Relaxed surfaces of SrRh2O4 (Pnma)

Miller indices refer to the conventional cell with roughly a = 9.1 Å, b = 3.1 Å, c = 10.9 Å. A slab's termination, or an adsorbate's site, needn't be the most stable one. Unless it was free, the lattice is the bulk crystal's, which may come from another functional.

A (100) slab (64 O, 32 Rh and 16 Sr atoms), relaxed in r2SCAN with the first 62 atoms held:
112
Lattice="6.3357 0 0 0 10.9659 0 0 0 33.9135" pbc="T T F"
O 0.792 9.233 11.933
O 3.96 9.233 11.933
Sr 2.376 7.251 12.328
Sr 5.544 7.251 12.328
Sr 0.792 1.769 12.571
Sr 3.96 1.769 12.571
O 2.376 3.75 12.966
O 5.544 3.75 12.966
O 2.376 0.233 13.699
O 5.544 0.233 13.699
O 0.792 6.281 14.023
O 3.96 6.281 14.023
Rh 0.792 9.886 13.958
Rh 3.96 9.886 13.958
Rh 0.792 4.242 14.248
Rh 3.96 4.242 14.248
O 2.376 8.655 14.446
O 5.544 8.655 14.446
O 0.792 2.311 15.081
O 3.96 2.311 15.081
Rh 2.376 6.724 15.28
Rh 5.544 6.724 15.28
O 2.376 4.685 15.505
O 5.544 4.685 15.505
Rh 2.376 1.08 15.569
Rh 5.544 1.08 15.569
O 0.792 10.733 15.829
O 3.96 10.733 15.829
O 0.792 7.216 16.562
O 3.96 7.216 16.562
Sr 2.376 9.197 16.957
Sr 5.544 9.197 16.957
Sr 0.792 3.714 17.199
Sr 3.96 3.714 17.199
O 2.376 1.733 17.594
O 5.544 1.733 17.594
O 2.376 5.25 18.327
O 5.544 5.25 18.327
Rh 0.792 6.563 18.587
Rh 3.96 6.563 18.587
O 0.792 10.168 18.651
O 3.96 10.168 18.651
Rh 0.792 1.241 18.876
Rh 3.96 1.241 18.876
O 2.376 7.794 19.075
O 5.544 7.794 19.075
O 0.792 3.172 19.71
O 3.96 3.172 19.71
Rh 2.376 9.725 19.908
Rh 5.544 9.725 19.908
O 2.376 0.798 20.133
O 5.544 0.798 20.133
Rh 2.376 4.403 20.198
Rh 5.544 4.403 20.198
O 0.792 5.715 20.457
O 3.96 5.715 20.457
O 0.792 9.233 21.19
O 3.96 9.233 21.19
Sr 2.376 7.251 21.585
Sr 5.544 7.251 21.585
Sr 0.792 1.769 21.828
Sr 3.96 1.769 21.828
Sr 5.544 9.183 7.883
Sr 0.789 3.677 8.114
Sr 3.963 3.677 8.114
O 5.544 1.831 8.426
O 2.376 1.87 8.452
O 2.376 5.267 9.028
O 5.544 5.263 9.05
O 0.774 10.216 9.341
O 3.977 10.216 9.341
Rh 0.81 6.639 9.355
Rh 3.942 6.639 9.355
Rh 0.795 1.277 9.67
Rh 3.956 1.277 9.67
O 2.376 7.825 9.776
O 5.544 7.841 9.841
O 0.794 3.194 10.462
O 3.958 3.194 10.462
Rh 2.376 9.706 10.565
Rh 5.544 9.758 10.655
O 2.376 0.765 10.888
O 5.544 0.805 10.904
Rh 2.376 4.401 10.97
Rh 5.544 4.399 10.973
O 0.786 5.633 11.3
O 3.966 5.633 11.3
O 5.544 3.739 22.241
O 2.376 3.737 22.253
O 2.376 0.178 22.946
O 5.544 0.18 22.951
Rh 0.782 9.86 23.229
Rh 3.97 9.86 23.229
O 0.779 6.289 23.261
O 3.973 6.289 23.261
Rh 0.785 4.268 23.577
Rh 3.967 4.268 23.577
O 2.376 8.661 23.692
O 5.544 8.657 23.652
O 0.781 2.371 24.341
O 3.97 2.371 24.341
Rh 2.376 6.734 24.501
Rh 5.544 6.827 24.547
Rh 5.544 1.149 24.674
Rh 2.376 1.172 24.652
O 5.544 4.84 24.716
O 2.376 4.777 24.751
O 0.817 10.809 25.07
O 3.934 10.809 25.07
O 0.825 7.241 25.651
O 3.927 7.241 25.651
Sr 2.376 9.145 26.125

A (100) slab (32 O, 16 Rh and 8 Sr atoms), relaxed in r2SCAN:
56
Lattice="3.1679 0 0 0 10.9659 0 0 0 33.6711" pbc="T T F"
Sr 0.792 3.632 7.926
O 2.376 1.904 8.276
O 2.376 5.304 8.819
O 0.792 10.248 9.094
Rh 0.792 6.68 9.226
Rh 0.792 1.26 9.461
O 2.376 7.876 9.488
O 0.792 3.207 10.314
Rh 2.376 9.725 10.291
O 2.376 0.748 10.672
Rh 2.376 4.42 10.749
O 0.792 5.706 10.979
O 0.792 9.209 11.648
Sr 2.376 7.326 12.088
Sr 0.792 1.703 12.352
O 2.376 3.732 12.725
O 2.376 0.19 13.471
Rh 0.792 9.847 13.711
O 0.792 6.252 13.763
Rh 0.792 4.215 14.002
O 2.376 8.625 14.217
O 0.792 2.28 14.847
Rh 2.376 6.691 15.025
Rh 2.376 1.043 15.334
O 2.376 4.653 15.256
O 0.792 10.697 15.59
O 0.792 7.18 16.308
Sr 2.376 9.161 16.715
Sr 0.792 3.678 16.956
O 2.376 1.697 17.363
O 2.376 5.214 18.081
Rh 0.792 6.526 18.337
O 0.792 10.136 18.415
Rh 0.792 1.208 18.646
O 2.376 7.763 18.824
O 0.792 3.142 19.454
Rh 2.376 9.698 19.669
O 2.376 0.769 19.908
Rh 2.376 4.364 19.96
O 0.792 5.673 20.2
O 0.792 9.215 20.946
Sr 2.376 7.186 21.319
Sr 0.792 1.843 21.583
O 2.376 3.726 22.023
O 2.376 0.223 22.692
Rh 0.792 9.903 22.922
O 0.792 6.231 22.999
Rh 0.792 4.242 23.381
O 2.376 8.69 23.357
O 0.792 2.393 24.183
Rh 2.376 6.743 24.211
Rh 2.376 1.197 24.445
O 2.376 4.765 24.577
O 0.792 10.787 24.852
O 0.792 7.387 25.395
Sr 2.376 9.115 25.745

A (001) slab (16 O, 8 Rh and 4 Sr atoms), relaxed in r2SCAN:
28
Lattice="3.1679 0 0 0 9.2568 0 0 0 25.5043" pbc="T T F"
O 2.376 9.039 7.872
O 0.792 6.571 8.382
Sr 2.376 2.142 8.466
Rh 2.376 5.402 8.741
O 0.792 3.949 9.017
Rh 0.792 8.458 8.996
O 0.792 1.082 9.916
O 2.376 8.142 10.349
O 2.376 5.249 10.743
Rh 2.376 0.737 11.197
Rh 0.792 4.034 11.163
O 2.376 2.787 11.73
Sr 0.792 6.994 11.788
O 0.792 0.209 12.411
O 0.792 4.837 13.093
Sr 0.792 2.366 13.716
O 2.376 7.416 13.775
Rh 2.376 5.366 14.307
Rh 0.792 8.662 14.341
O 2.376 0.62 14.761
O 2.376 3.513 15.155
O 0.792 5.71 15.588
Rh 0.792 3.83 16.508
O 0.792 8.578 16.488
Rh 2.376 0.774 16.764
Sr 2.376 6.77 17.038
O 0.792 1.942 17.122
O 2.376 4.411 17.632

A (210) slab (64 O, 32 Rh and 16 Sr atoms), relaxed in r2SCAN:
112
Lattice="10.9659 0 0 0 11.2173 0 0 0 25.7525" pbc="T T F"
O 5.65 0.304 7.819
O 10.799 5.912 7.819
Sr 6.663 2.388 8.035
Sr 9.786 7.996 8.035
O 4.097 2.848 8.176
O 1.386 8.457 8.176
O 2.482 5.405 8.314
O 3.001 11.014 8.314
O 6.364 4.693 8.719
O 10.084 10.301 8.719
Rh 4.317 4.818 8.772
Rh 1.166 10.427 8.772
Rh 9.887 4.51 8.874
Rh 6.562 10.118 8.874
Sr 1.864 3.189 9.097
Sr 3.619 8.797 9.097
Rh 4.304 1.033 9.189
O 0.684 1.133 9.245
Rh 1.179 6.642 9.189
O 4.799 6.742 9.245
Rh 9.629 0.896 9.394
Rh 6.82 6.505 9.394
O 7.711 0.362 9.73
O 8.738 5.97 9.73
O 9.16 2.861 9.939
O 7.289 8.47 9.939
O 0.292 5.115 10.219
O 5.191 10.724 10.219
O 5.695 2.187 10.3
O 10.753 7.795 10.3
O 3.098 1.671 10.748
O 3.82 4.591 10.681
O 2.385 7.28 10.748
O 1.663 10.2 10.681
Sr 7.247 4.028 10.948
Sr 9.202 9.637 10.948
Rh 1.192 0.974 11.237
Rh 4.291 6.582 11.237
Rh 6.533 0.676 11.369
O 10.124 0.772 11.385
Rh 9.916 6.284 11.369
O 6.324 6.381 11.385
O 0.766 2.867 11.786
Rh 4.409 2.902 11.765
Rh 1.074 8.511 11.765
O 4.716 8.476 11.786
Rh 9.698 2.674 11.952
Rh 6.751 8.283 11.952
Sr 1.82 5.105 12.088
Sr 3.663 10.714 12.088
O 7.759 1.97 12.401
O 8.69 7.579 12.401
O 9.224 4.622 12.503
O 7.225 10.231 12.503
O 5.222 1.347 12.833
O 0.261 6.956 12.833
O 5.744 4.021 12.92
O 10.705 9.629 12.92
O 1.742 0.745 13.25
O 3.741 6.354 13.25
O 3.207 3.398 13.352
O 2.276 9.006 13.352
Sr 9.146 0.263 13.664
Sr 7.303 5.871 13.664
Rh 1.268 2.694 13.801
Rh 4.215 8.303 13.801
Rh 6.557 2.466 13.987
O 10.199 2.501 13.966
O 6.249 8.11 13.966
Rh 9.892 8.075 13.987
O 0.841 4.596 14.367
Rh 4.433 4.692 14.383
O 4.641 10.205 14.367
Rh 1.05 10.301 14.383
Rh 9.774 4.394 14.516
Rh 6.675 10.003 14.516
Sr 3.719 1.34 14.804
Sr 1.764 6.948 14.804
O 7.868 3.696 15.005
O 8.581 9.305 15.005
O 7.146 0.777 15.072
O 9.303 6.386 15.072
O 10.674 0.252 15.533
O 5.271 3.181 15.453
O 5.775 5.861 15.533
O 0.212 8.79 15.453
O 1.806 2.507 15.814
O 3.677 8.115 15.814
O 3.255 5.006 16.022
O 2.228 10.615 16.022
Rh 1.337 4.471 16.358
Rh 4.146 10.08 16.358
O 10.281 4.235 16.508
O 6.167 9.843 16.508
Rh 6.662 4.334 16.563
Rh 9.787 9.943 16.563
Sr 9.102 2.179 16.655
Sr 7.347 7.788 16.655
Rh 1.079 0.858 16.878
Rh 4.404 6.467 16.878
Rh 6.649 0.549 16.981
O 4.601 0.675 17.034
Rh 9.8 6.158 16.981
O 0.882 6.284 17.034
O 7.965 5.571 17.438
O 8.484 11.18 17.438
O 6.869 2.52 17.577
O 9.58 8.128 17.577
Sr 4.303 2.98 17.717
Sr 1.18 8.589 17.717
O 5.316 5.064 17.934
O 0.167 10.673 17.934

A (302) slab (64 O, 32 Rh and 16 Sr atoms), relaxed in r2SCAN with the first 46 atoms held:
112
Lattice="3.1679 0 0 0 37.7492 0 0 0 25.6472" pbc="T T F"
O 2.376 14.212 10.762
O 0.792 29.156 10.949
Rh 2.376 8.728 11.193
Sr 2.376 31.048 11.178
Rh 2.376 17.939 11.32
Rh 0.792 34.143 11.307
O 2.376 6.636 11.414
Sr 0.792 12.292 11.39
Rh 2.376 27.885 11.366
O 0.792 26.573 11.544
Rh 0.792 5.325 11.592
Rh 0.792 15.27 11.638
Sr 2.376 20.917 11.569
Rh 2.376 36.816 11.651
Sr 0.792 2.161 11.78
Rh 0.792 24.481 11.765
O 2.376 4.053 12.01
O 0.792 18.997 12.196
O 2.376 33.31 12.336
O 2.376 16.273 12.516
O 0.792 35.799 12.521
O 0.792 8.928 12.551
O 0.792 22.594 12.569
O 2.376 0.629 13.096
O 2.376 11.507 13.126
O 2.376 24.711 13.078
O 0.792 31.033 13.131
O 0.792 13.996 13.312
O 2.376 28.309 13.451
O 0.792 5.503 13.638
Sr 2.376 7.395 13.867
Rh 2.376 22.824 13.882
Rh 0.792 10.49 13.996
Rh 2.376 32.036 14.009
Rh 2.376 4.232 14.055
O 2.376 20.733 14.103
Sr 0.792 26.389 14.079
O 0.792 2.92 14.233
Rh 2.376 13.163 14.34
Rh 0.792 19.421 14.281
Rh 0.792 29.366 14.327
Sr 2.376 35.014 14.258
Rh 0.792 0.829 14.454
Sr 0.792 16.258 14.469
O 2.376 18.15 14.699
O 0.792 33.093 14.885
O 2.376 34.191 7.734
O 0.792 2.782 7.821
Rh 2.376 12.901 7.832
O 0.792 14.203 7.829
O 2.376 9.252 7.91
O 0.792 11.762 8.038
O 2.376 21.093 7.966
O 0.792 23.709 8.153
O 2.376 0.086 8.267
Sr 0.792 35.859 8.507
Rh 2.376 3.744 8.639
Rh 2.376 32.541 8.567
O 2.376 30.45 8.653
Rh 0.792 20.154 8.842
Sr 2.376 6.891 8.909
Rh 0.792 10.042 8.876
Sr 2.376 15.676 8.855
Rh 0.792 29.221 8.938
Rh 0.792 1.104 9.016
Rh 2.376 22.829 9.021
Sr 0.792 25.873 9.1
O 2.376 27.785 9.247
O 0.792 4.953 9.435
O 2.376 19.16 9.67
O 2.376 2.154 9.836
O 0.792 32.581 9.849
O 0.792 21.817 9.894
O 0.792 8.362 9.975
O 2.376 10.599 10.246
O 0.792 16.905 10.392
O 2.376 24.384 10.431
O 2.376 35.167 10.424
O 0.792 37.631 10.667
O 2.376 9.675 14.981
O 0.792 12.139 15.223
O 0.792 22.921 15.216
O 2.376 30.401 15.255
O 0.792 36.706 15.402
O 2.376 1.194 15.672
O 0.792 7.402 15.812
O 2.376 14.725 15.798
O 2.376 25.489 15.753
O 0.792 28.145 15.977
O 2.376 4.603 16.212
O 0.792 19.521 16.4
Sr 2.376 21.432 16.547
Rh 2.376 8.453 16.632
Rh 0.792 24.476 16.626
Sr 0.792 2.666 16.739
Rh 2.376 18.084 16.709
Rh 2.376 27.151 16.805
Sr 0.792 31.63 16.792
Rh 2.376 37.263 16.771
Rh 0.792 5.813 17.008
O 0.792 16.856 16.995
Sr 2.376 11.446 17.14
Rh 0.792 14.765 17.08
O 0.792 9.47 17.38
O 2.376 23.596 17.494
O 2.376 35.543 17.609
O 0.792 0.304 17.737
O 0.792 26.213 17.682
O 2.376 6.774 17.826
O 2.376 33.103 17.818
Rh 0.792 34.405 17.815
O 0.792 13.114 17.913

A (100) slab (64 O, 32 Rh and 16 Sr atoms), relaxed in r2SCAN:
112
Lattice="6.3357 0 0 0 10.9659 0 0 0 34.1559" pbc="T T F"
Sr 5.524 10.48 7.696
Sr 0.836 3.661 8.138
O 2.333 1.736 8.449
O 5.59 1.716 8.387
O 2.371 5.321 9.103
O 5.564 5.316 9.09
O 0.801 10.2 9.332
O 3.942 10.23 9.334
Rh 0.799 6.643 9.488
Rh 3.963 6.622 9.473
Rh 3.933 1.333 9.643
Rh 0.81 1.254 9.692
O 5.539 7.867 9.727
O 2.387 7.847 9.762
O 0.798 3.171 10.504
O 3.955 3.164 10.583
Rh 2.382 9.71 10.564
Rh 5.535 9.724 10.593
O 2.391 0.772 10.903
O 5.525 0.773 10.914
Rh 2.392 4.38 10.958
Rh 5.53 4.376 10.95
O 0.786 5.665 11.222
O 3.967 5.665 11.217
O 0.793 9.208 11.883
O 3.956 9.214 11.884
Sr 2.375 7.265 12.326
Sr 5.544 7.265 12.323
Sr 0.789 1.709 12.587
Sr 3.961 1.696 12.593
O 2.378 3.698 12.98
O 5.54 3.699 12.977
O 2.372 0.176 13.711
O 5.546 0.176 13.713
O 0.791 6.229 14.003
O 3.96 6.226 14.002
Rh 0.792 9.834 13.951
Rh 3.958 9.836 13.951
Rh 0.792 4.19 14.249
Rh 3.959 4.186 14.251
O 2.376 8.604 14.438
O 5.542 8.603 14.436
O 0.791 2.258 15.098
O 3.96 2.259 15.106
Rh 2.376 6.67 15.266
Rh 5.543 6.67 15.266
O 2.374 4.637 15.506
O 5.545 4.638 15.506
Rh 2.375 1.022 15.578
Rh 5.544 1.022 15.579
O 0.792 10.671 15.826
O 3.959 10.671 15.827
O 0.792 7.158 16.549
O 3.96 7.158 16.548
Sr 2.376 9.139 16.955
Sr 5.544 9.14 16.953
Sr 0.792 3.656 17.201
Sr 3.96 3.657 17.203
O 2.376 1.675 17.607
O 5.544 1.675 17.608
O 2.376 5.188 18.33
O 5.545 5.189 18.329
Rh 0.793 6.505 18.578
Rh 3.96 6.505 18.577
O 0.794 10.12 18.65
O 3.959 10.12 18.65
Rh 0.792 1.187 18.89
Rh 3.96 1.187 18.89
O 2.376 7.741 19.058
O 5.544 7.742 19.05
O 0.792 3.121 19.718
O 3.962 3.12 19.72
Rh 2.376 9.673 19.907
Rh 5.544 9.669 19.905
O 2.376 0.746 20.153
O 5.544 0.744 20.154
Rh 2.376 4.351 20.205
Rh 5.545 4.353 20.205
O 0.796 5.659 20.445
O 3.958 5.659 20.443
O 0.79 9.181 21.176
O 3.963 9.182 21.179
Sr 2.379 7.191 21.569
Sr 5.543 7.179 21.563
Sr 0.792 1.782 21.83
Sr 3.96 1.782 21.833
O 2.375 3.725 22.273
O 5.548 3.731 22.272
O 2.382 0.182 22.934
O 5.536 0.182 22.939
O 3.978 6.256 23.241
Rh 0.775 9.863 23.198
Rh 3.973 9.859 23.206
O 0.777 6.255 23.253
Rh 0.786 4.227 23.592
Rh 3.969 4.242 23.563
O 5.549 8.647 23.573
O 2.37 8.654 23.652
O 0.781 2.364 24.394
O 3.965 2.384 24.429
Rh 2.358 6.737 24.464
Rh 5.571 6.816 24.513
Rh 5.541 1.139 24.683
Rh 2.368 1.16 24.668
O 2.367 4.717 24.824
O 5.561 4.747 24.822
O 0.797 10.804 25.053
O 3.94 10.799 25.066
O 0.835 7.219 25.707
O 3.913 7.199 25.769
Sr 2.332 9.144 26.018
Sr 3.979 4.997 26.46
